Relaxed structures: Pnma TiSi(001) on Pnma PdGe(111)

4 cells of TiSi(001) on 2 of PdGe(111), with [010] along [01-1]; the film is strained by +0.9% and −0.9% in the plane and +0.1% along its normal. The learned potential PET-MAD placed the film on the substrate, for up to three pairs of terminations. DFT then relaxed up to 6 Å on each side of the interface, with the rest of the substrate held and the rest of the film rigid, and the same atoms of each slab alone.

The interface (40 Ge, 40 Pd, 40 Si and 40 Ti atoms), relaxed in r2SCAN+rVV10:
160
Lattice="-1.8327 6.9804 0 -13.509 0 0 0 0 38.4" pbc="T T F"
Ge -9.4 2.55 6.932
Ge -2.645 2.55 6.932
Ge -11.225 5.892 7.106
Ge -4.471 5.892 7.106
Ge -13.858 6.793 7.204
Ge -7.104 6.793 7.204
Pd -7.651 0.725 7.266
Pd -0.896 0.725 7.266
Pd -8.672 4.901 7.512
Pd -1.918 4.901 7.512
Ge -13.528 3.201 7.568
Ge -6.773 3.201 7.568
Pd -11.183 3.682 8.402
Pd -4.429 3.682 8.402
Pd -10.235 0.93 8.752
Pd -3.481 0.93 8.752
Ge -7.758 1.35 9.586
Ge -1.004 1.35 9.586
Pd -14.511 6.567 9.796
Pd -7.756 6.567 9.796
Ge -9.327 4.626 9.883
Ge -2.572 4.626 9.883
Ge -12.051 5.665 9.87
Ge -5.297 5.665 9.87
Pd -13.628 3.753 10.156
Pd -6.873 3.753 10.156
Ge -11.798 2.023 10.289
Ge -5.044 2.023 10.289
Pd -9.356 2.427 11.174
Pd -2.601 2.427 11.174
Pd -10.241 6.602 11.437
Pd -3.486 6.602 11.437
Ge -12.703 0.04 12.256
Ge -5.949 0.04 12.256
Pd -12.692 5.291 12.468
Pd -5.938 5.291 12.468
Ge -14.263 3.362 12.61
Ge -7.508 3.362 12.61
Ge -10.242 4.392 12.666
Ge -3.488 4.392 12.666
Pd -11.813 2.462 12.809
Pd -5.058 2.462 12.809
Ge -9.969 0.733 13.021
Ge -3.215 0.733 13.021
Pd -7.519 1.145 13.844
Pd -0.765 1.145 13.844
Pd -8.407 5.351 14.098
Pd -1.617 5.262 14.164
Ge -5.866 5.722 14.92
Ge -12.686 5.702 14.959
Pd -4.06 3.941 15.249
Pd -10.831 4.015 15.242
Ge -12.414 2.005 15.314
Ge -5.629 2.053 15.28
Ge -8.42 3.13 15.268
Pd -9.99 1.174 15.528
Ge -1.655 3.034 15.459
Pd -3.167 1.064 15.587
Ge -9.971 6.456 15.703
Ge -3.122 6.348 15.765
Pd -7.51 6.855 16.484
Pd -14.166 6.782 16.615
Pd -6.596 4.098 16.725
Pd -13.233 3.915 16.803
Pd -9.104 2.958 17.709
Ge -4.172 4.012 17.799
Ge -10.957 4.728 17.751
Ge -6.641 1.918 17.899
Ge -3.695 0.297 18.074
Ge -10.719 1.186 18.111
Ge -13.432 1.594 18.085
Pd -2.299 2.39 18.086
Pd -8.301 0.16 18.182
Ge -8.183 5.272 18.328
Pd -3.085 6.362 18.265
Ge -14.638 4.729 18.608
Pd -12.609 6.065 19.325
Pd -11.948 3.166 19.441
Pd -5.68 5.125 19.421
Pd -4.781 1.996 19.521
Si -6.964 0.95 20.367
Si -0.737 2.67 20.427
Ti -2.095 0.53 20.526
Ti -9.191 2.14 20.465
Ti -2.924 4.008 20.483
Si -7.839 4.367 20.538
Ti -10.022 5.61 20.484
Si -1.667 6.277 20.464
Si -10.177 0.02 21.527
Si -11.07 3.528 21.608
Si -4.816 5.324 21.625
Ti -12.43 1.316 21.681
Si -3.881 1.861 21.692
Ti -13.388 4.75 21.681
Ti -7.052 6.59 21.693
Ti -6.147 3.059 21.756
Ti -7.86 0.705 22.878
Ti -1.567 2.459 22.908
Ti -8.802 4.195 22.926
Ti -2.493 5.941 22.904
Si -10.085 1.926 23.016
Si -11.012 5.445 23.008
Si -2.884 0.225 23.063
Si -3.789 3.745 23.062
Si -13.253 1.081 24.083
Si -6.976 2.832 24.103
Ti -11.942 3.303 24.138
Si -14.164 4.576 24.088
Si -7.88 6.33 24.086
Ti -12.862 6.797 24.131
Ti -4.75 1.589 24.163
Ti -5.666 5.07 24.158
Ti -9.285 2.193 25.445
Ti -10.2 5.681 25.438
Ti -2.063 0.458 25.461
Si -7.068 0.936 25.529
Si -0.771 2.681 25.529
Ti -2.977 3.947 25.462
Si -7.984 4.426 25.529
Si -1.688 6.171 25.529
Si -10.216 0.064 26.577
Si -3.92 1.809 26.577
Si -11.133 3.554 26.577
Si -4.837 5.299 26.577
Ti -12.43 1.317 26.662
Ti -6.134 3.062 26.662
Ti -13.347 4.807 26.662
Ti -7.05 6.552 26.662
Ti -7.906 0.698 27.945
Ti -1.61 2.443 27.945
Ti -8.823 4.188 27.945
Ti -2.526 5.934 27.945
Si -2.902 0.214 28.001
Si -10.115 1.96 28.001
Si -3.818 3.705 28.001
Si -11.031 5.45 28.001
Si -13.278 1.081 29.071
Ti -4.765 1.571 29.115
Si -6.981 2.826 29.071
Ti -11.978 3.317 29.115
Si -14.194 4.571 29.071
Ti -5.682 5.062 29.115
Si -7.898 6.316 29.071
Ti -12.894 6.807 29.115
Ti -2.096 0.435 30.399
Ti -9.309 2.18 30.399
Ti -3.013 3.925 30.399
Ti -10.226 5.67 30.399
Si -7.077 0.928 30.624
Si -0.781 2.674 30.624
Si -7.994 4.419 30.624
Si -1.697 6.164 30.624
Ti -12.241 1.372 31.458
Ti -5.945 3.117 31.458
Ti -13.157 4.862 31.458
Ti -6.861 6.607 31.458
Si -10.142 0.075 31.562
Si -3.846 1.82 31.562
Si -11.058 3.565 31.562
Si -4.762 5.31 31.562

The strained slab of Pnma TiSi(001) alone (40 Si and 40 Ti atoms), relaxed in r2SCAN+rVV10:
80
Lattice="-1.8327 6.9804 0 -13.509 0 0 0 0 25.6" pbc="T T F"
Si -7.006 0.941 7.235
Si -0.709 2.687 7.235
Si -7.922 4.432 7.235
Si -1.626 6.177 7.235
Ti -1.886 0.499 7.36
Ti -9.099 2.244 7.36
Ti -2.802 3.989 7.36
Ti -10.015 5.734 7.36
Si -10.233 0.055 8.177
Si -3.937 1.8 8.177
Si -11.15 3.546 8.178
Si -4.853 5.291 8.178
Ti -12.505 1.294 8.463
Ti -6.208 3.039 8.463
Ti -13.421 4.784 8.463
Ti -7.125 6.529 8.463
Ti -7.952 0.68 9.702
Ti -1.656 2.425 9.702
Ti -8.869 4.17 9.702
Ti -2.572 5.915 9.702
Si -2.956 0.196 9.753
Si -10.168 1.941 9.753
Si -3.872 3.686 9.753
Si -11.085 5.431 9.753
Si -13.308 1.071 10.846
Si -7.012 2.816 10.846
Si -14.224 4.561 10.846
Si -7.928 6.306 10.846
Ti -4.787 1.558 10.87
Ti -12 3.303 10.87
Ti -5.703 5.048 10.87
Ti -12.916 6.793 10.87
Ti -2.126 0.431 12.189
Ti -9.338 2.176 12.189
Ti -3.042 3.921 12.189
Ti -10.255 5.667 12.189
Si -7.118 0.918 12.274
Si -0.821 2.664 12.274
Si -8.034 4.409 12.274
Si -1.738 6.154 12.274
Si -10.267 0.047 13.322
Si -3.97 1.792 13.322
Si -11.183 3.537 13.322
Si -4.887 5.282 13.322
Ti -12.48 1.299 13.407
Ti -6.184 3.045 13.407
Ti -13.397 4.79 13.407
Ti -7.1 6.535 13.407
Si -2.952 0.197 14.746
Ti -7.957 0.681 14.69
Si -10.165 1.942 14.746
Ti -1.66 2.426 14.69
Si -3.868 3.687 14.746
Ti -8.873 4.171 14.69
Si -11.081 5.432 14.746
Ti -2.577 5.916 14.69
Si -13.328 1.063 15.816
Si -7.031 2.809 15.816
Si -14.244 4.554 15.816
Si -7.948 6.299 15.816
Ti -4.816 1.554 15.86
Ti -12.028 3.299 15.86
Ti -5.732 5.044 15.86
Ti -12.944 6.789 15.86
Ti -2.147 0.417 17.144
Ti -9.359 2.163 17.144
Ti -3.063 3.908 17.144
Ti -10.276 5.653 17.144
Si -7.127 0.911 17.369
Si -0.831 2.656 17.369
Si -8.044 4.401 17.369
Si -1.747 6.146 17.369
Ti -12.291 1.355 18.203
Ti -5.995 3.1 18.203
Ti -13.207 4.845 18.203
Ti -6.911 6.59 18.203
Si -10.192 0.057 18.307
Si -3.896 1.803 18.307
Si -11.109 3.548 18.307
Si -4.812 5.293 18.307

The interface (40 Ge, 40 Pd, 40 Si and 40 Ti atoms), relaxed in r2SCAN+rVV10:
160
Lattice="-1.8327 6.9804 0 -13.509 0 0 0 0 38.4" pbc="T T F"
Pd -10.089 0.651 6.806
Pd -3.334 0.651 6.806
Ge -7.703 1.217 7.085
Ge -0.948 1.217 7.085
Ge -9.427 4.598 7.422
Ge -2.673 4.598 7.422
Ge -11.973 5.316 7.383
Ge -5.219 5.316 7.383
Pd -14.476 6.42 7.513
Pd -7.721 6.42 7.513
Pd -13.69 3.592 7.73
Pd -6.935 3.592 7.73
Ge -11.83 1.942 7.896
Ge -5.076 1.942 7.896
Pd -9.331 2.433 8.794
Pd -2.577 2.433 8.794
Pd -10.219 6.622 9.07
Pd -3.465 6.622 9.07
Ge -12.711 0.045 9.853
Ge -5.956 0.045 9.853
Pd -12.687 5.29 10.031
Pd -5.932 5.29 10.031
Ge -14.235 3.355 10.182
Ge -7.481 3.355 10.182
Ge -10.241 4.388 10.189
Ge -3.486 4.388 10.189
Pd -11.807 2.452 10.427
Pd -5.052 2.452 10.427
Ge -9.974 0.717 10.598
Ge -3.22 0.717 10.598
Pd -7.523 1.149 11.453
Pd -0.768 1.149 11.453
Pd -8.399 5.316 11.717
Pd -1.644 5.316 11.717
Ge -12.703 5.728 12.54
Ge -5.949 5.728 12.54
Pd -10.86 3.999 12.753
Pd -4.105 3.999 12.753
Ge -12.43 2.069 12.895
Ge -5.676 2.069 12.895
Ge -8.41 3.099 12.951
Ge -1.655 3.099 12.951
Pd -9.98 1.17 13.093
Pd -3.226 1.17 13.093
Ge -9.969 6.421 13.305
Ge -3.215 6.421 13.305
Pd -14.286 6.838 14.142
Pd -7.512 6.809 14.089
Pd -13.325 4.014 14.42
Pd -6.541 4.049 14.379
Ge -4.035 4.485 15.235
Ge -10.914 4.377 15.298
Ge -6.574 1.791 15.502
Pd -9.035 2.688 15.467
Pd -2.247 2.707 15.486
Ge -3.819 0.784 15.56
Ge -10.608 0.723 15.658
Ge -13.328 1.812 15.742
Pd -9.997 6.814 15.768
Ge -8.165 5.108 15.917
Pd -3.197 6.856 15.866
Ge -14.839 5.122 16.044
Pd -5.667 5.573 16.782
Pd -12.379 5.542 16.93
Pd -4.751 2.779 17.02
Pd -11.449 2.602 17.182
Pd -7.283 1.522 17.869
Ge -2.419 3.04 18.038
Ge -9.105 3.14 18.017
Ge -4.656 0.647 18.295
Pd -0.46 1.42 18.312
Pd -8.26 5.845 18.285
Ge -6.575 3.887 18.429
Ge -3.94 6.545 18.438
Pd -14.904 5.403 18.488
Ge -10.706 6.721 18.456
Ge -11.51 0.472 18.887
Ge -12.882 3.776 18.901
Pd -10.537 4.457 19.436
Pd -4.127 4.265 19.529
Si -5.439 0.115 20.562
Ti -7.696 1.366 20.559
Si -12.844 1.797 20.622
Ti -1.503 3.121 20.602
Si -6.247 3.544 20.741
Si -13.755 5.417 20.662
Ti -2.472 6.594 20.702
Ti -8.348 4.847 20.767
Si -9.713 2.714 21.474
Si -10.624 6.136 21.457
Si -2.493 0.965 21.647
Ti -11.015 0.5 21.771
Ti -12.023 3.925 21.783
Si -3.384 4.422 21.762
Ti -4.659 2.136 21.902
Ti -5.592 5.727 21.891
Ti -8.321 6.802 23.016
Si -8.708 1.085 23.061
Ti -13.679 1.589 23.056
Ti -7.399 3.32 23.063
Si -9.631 4.575 23.096
Ti -14.61 5.068 23.058
Si -2.371 2.827 23.175
Si -3.312 6.347 23.178
Si -11.833 0.222 24.19
Si -5.567 1.951 24.221
Ti -10.525 2.451 24.243
Si -12.751 3.71 24.201
Si -6.477 5.451 24.222
Ti -11.442 5.944 24.239
Ti -3.335 0.707 24.277
Ti -4.249 4.187 24.278
Ti -7.882 1.317 25.538
Ti -8.798 4.808 25.541
Si -5.652 0.064 25.647
Si -12.865 1.809 25.647
Ti -1.558 3.073 25.582
Si -6.569 3.554 25.647
Si -13.781 5.299 25.647
Ti -2.478 6.563 25.58
Si -2.505 0.937 26.695
Si -9.718 2.683 26.695
Si -3.421 4.428 26.695
Si -10.634 6.173 26.695
Ti -11.015 0.445 26.779
Ti -4.719 2.19 26.779
Ti -11.931 3.935 26.779
Ti -5.635 5.681 26.779
Si -8.699 1.088 28.119
Ti -13.704 1.572 28.063
Si -2.403 2.833 28.119
Ti -7.408 3.317 28.063
Si -9.616 4.578 28.119
Ti -14.62 5.062 28.063
Si -3.32 6.323 28.119
Ti -8.324 6.807 28.063
Si -11.862 0.209 29.188
Ti -3.35 0.7 29.233
Si -5.566 1.954 29.188
Ti -10.563 2.445 29.233
Si -12.779 3.699 29.188
Ti -4.267 4.19 29.233
Si -6.482 5.444 29.188
Ti -11.479 5.935 29.233
Ti -7.894 1.308 30.517
Ti -1.598 3.053 30.517
Ti -8.81 4.798 30.517
Ti -2.514 6.544 30.517
Si -5.662 0.057 30.741
Si -12.875 1.802 30.741
Si -6.579 3.547 30.741
Si -13.791 5.292 30.741
Ti -10.826 0.5 31.576
Ti -4.529 2.245 31.576
Ti -11.742 3.991 31.576
Ti -5.446 5.736 31.576
Si -2.431 0.948 31.68
Si -9.643 2.693 31.68
Si -3.347 4.438 31.68
Si -10.56 6.184 31.68

The interface (40 Ge, 40 Pd, 40 Si and 40 Ti atoms), relaxed in r2SCAN+rVV10:
160
Lattice="-1.8327 6.9804 0 -13.509 0 0 0 0 38.4" pbc="T T F"
Pd -11.139 3.693 6.748
Pd -4.385 3.693 6.748
Pd -10.096 0.865 7.092
Pd -3.341 0.865 7.092
Ge -7.727 1.365 7.457
Ge -0.972 1.365 7.457
Ge -9.257 4.627 7.885
Ge -2.503 4.627 7.885
Ge -12.134 5.603 7.903
Ge -5.38 5.603 7.903
Pd -14.502 6.575 7.912
Pd -7.748 6.575 7.912
Pd -13.712 3.686 8.212
Pd -6.958 3.686 8.212
Ge -11.843 1.998 8.348
Ge -5.088 1.998 8.348
Pd -9.282 2.427 9.287
Pd -2.528 2.427 9.287
Pd -10.244 6.621 9.404
Pd -3.49 6.621 9.404
Ge -12.722 0.031 10.309
Ge -5.967 0.031 10.309
Pd -12.671 5.311 10.489
Pd -5.917 5.311 10.489
Ge -10.229 4.42 10.626
Ge -3.474 4.42 10.626
Ge -14.217 3.372 10.661
Ge -7.463 3.372 10.661
Pd -11.791 2.466 10.847
Pd -5.037 2.466 10.847
Ge -9.963 0.717 11.032
Ge -3.208 0.717 11.032
Pd -7.519 1.145 11.864
Pd -0.765 1.145 11.864
Pd -8.399 5.316 12.163
Pd -1.644 5.316 12.163
Ge -12.703 5.728 12.986
Ge -5.949 5.728 12.986
Pd -10.86 3.999 13.199
Pd -4.105 3.999 13.199
Ge -12.43 2.069 13.341
Ge -5.676 2.069 13.341
Ge -8.41 3.099 13.397
Ge -1.655 3.099 13.397
Pd -9.98 1.17 13.539
Pd -3.226 1.17 13.539
Ge -9.969 6.421 13.751
Ge -3.215 6.421 13.751
Pd -14.261 6.824 14.567
Pd -7.512 6.852 14.579
Pd -13.305 4.021 14.82
Pd -6.553 4.023 14.89
Ge -10.791 4.476 15.634
Ge -4.134 4.391 15.767
Pd -8.998 2.721 15.872
Pd -2.229 2.683 15.927
Ge -10.555 0.778 16.007
Ge -13.31 1.813 16.02
Ge -3.838 0.747 16.118
Ge -6.555 1.838 16.223
Pd -3.185 6.854 16.203
Pd -9.927 6.871 16.294
Ge -1.377 5.076 16.418
Ge -8.027 5.163 16.526
Pd -12.42 5.547 17.131
Pd -11.437 2.731 17.446
Pd -5.578 5.586 17.49
Pd -4.673 2.666 17.681
Ge -9.206 3.119 18.392
Pd -13.718 1.553 18.514
Ge -2.247 3.15 18.559
Ge -10.672 6.45 18.693
Ge -3.439 6.487 18.651
Pd -14.63 5.519 18.843
Ge -11.369 0.566 18.874
Pd -7.215 1.545 18.882
Ge -4.782 0.519 19.028
Pd -8.091 5.385 19.051
Ge -12.8 3.87 19.169
Ge -6 3.888 19.478
Si -1.571 1.426 20.506
Ti -3.811 2.663 20.637
Ti -10.594 4.553 20.561
Si -2.574 4.93 20.594
Ti -9.634 1.095 20.691
Si -8.358 3.319 20.66
Ti -4.82 6.191 20.671
Si -9.222 6.815 20.707
Ti -13.094 0.117 21.649
Si -11.725 2.366 21.59
Si -12.622 5.889 21.62
Ti -14.01 3.657 21.672
Si -4.713 0.593 21.782
Si -5.505 4.094 21.892
Ti -6.788 1.92 21.954
Ti -7.684 5.336 21.977
Ti -2.251 1.261 23.007
Ti -9.422 3.017 23.049
Si -10.744 0.779 23.131
Si -11.656 4.265 23.097
Ti -3.19 4.749 23.069
Ti -10.346 6.502 23.064
Si -4.455 2.489 23.238
Si -5.394 6.034 23.247
Si -1.296 3.395 24.161
Si -2.213 6.892 24.162
Si -7.634 1.64 24.27
Ti -12.575 2.144 24.262
Si -8.546 5.132 24.279
Ti -13.491 5.627 24.268
Ti -5.407 0.386 24.362
Ti -6.315 3.869 24.359
Ti -9.947 1.007 25.578
Ti -3.617 2.763 25.612
Ti -10.867 4.494 25.571
Ti -4.53 6.253 25.617
Si -1.418 1.496 25.675
Si -8.63 3.241 25.675
Si -2.334 4.986 25.675
Si -9.547 6.732 25.675
Si -4.567 0.624 26.723
Si -11.78 2.369 26.723
Si -5.483 4.114 26.723
Si -12.696 5.86 26.723
Ti -13.077 0.132 26.808
Ti -6.78 1.877 26.808
Ti -13.993 3.622 26.808
Ti -7.697 5.367 26.808
Si -10.761 0.775 28.147
Ti -2.257 1.258 28.091
Si -4.465 2.52 28.147
Ti -9.469 3.004 28.091
Si -11.678 4.265 28.147
Ti -3.173 4.749 28.091
Si -5.381 6.01 28.147
Ti -10.386 6.494 28.091
Si -7.628 1.641 29.217
Si -1.331 3.386 29.217
Si -8.544 5.131 29.217
Si -2.248 6.877 29.217
Ti -5.412 0.387 29.261
Ti -12.625 2.132 29.261
Ti -6.328 3.877 29.261
Ti -13.541 5.622 29.261
Ti -9.956 0.995 30.545
Ti -3.66 2.74 30.545
Ti -10.872 4.486 30.545
Ti -4.576 6.231 30.545
Si -1.428 1.489 30.77
Si -8.64 3.234 30.77
Si -2.344 4.979 30.77
Si -9.557 6.724 30.77
Ti -12.888 0.187 31.604
Ti -6.591 1.933 31.604
Ti -13.804 3.678 31.604
Ti -7.508 5.423 31.604
Si -4.492 0.635 31.708
Si -11.705 2.38 31.708
Si -5.409 4.125 31.708
Si -12.621 5.87 31.708
